Relaxed crystal structures

Fe3O4 (Pmma), relaxed in PBE+U:
{"group": "Pmma", "cell": {"a": 5.909, "b": 3.103, "c": 8.677}, "sites": [["Fe", "2b", 0, 0.5, 0], ["Fe", "2e", 0.25, 0, 0.7287], ["Fe", "2f", 0.25, 0.5, 0.3743], ["O", "2e", 0.25, 0, 0.965], ["O", "2e", 0.25, 0, 0.5021], ["O", "4j", 0.4828, 0.5, 0.7438]]}

Fe3O4 (Pm), relaxed in r2SCAN+U:
{"group": "Pm", "cell": {"a": 5.948, "b": 3.057, "c": 8.441, "beta": 89.61}, "sites": [["Fe", "1b", 0, 0.5, 0], ["Fe", "1b", 0.502, 0.5, -0.0017], ["Fe", "1a", 0.2521, 0, 0.7243], ["Fe", "1a", 0.7578, 0, 0.2653], ["Fe", "1b", 0.2596, 0.5, 0.362], ["Fe", "1b", 0.7519, 0.5, 0.6332], ["O", "1a", 0.2357, 0, 0.97], ["O", "1a", 0.7726, 0, 0.0018], ["O", "1a", 0.2548, 0, 0.4967], ["O", "1a", 0.7528, 0, 0.5077], ["O", "1b", 0.0252, 0.5, 0.7497], ["O", "1b", 0.4804, 0.5, 0.7524], ["O", "1b", 1.0037, 0.5, 0.2353], ["O", "1b", 0.522, 0.5, 0.2391]]}
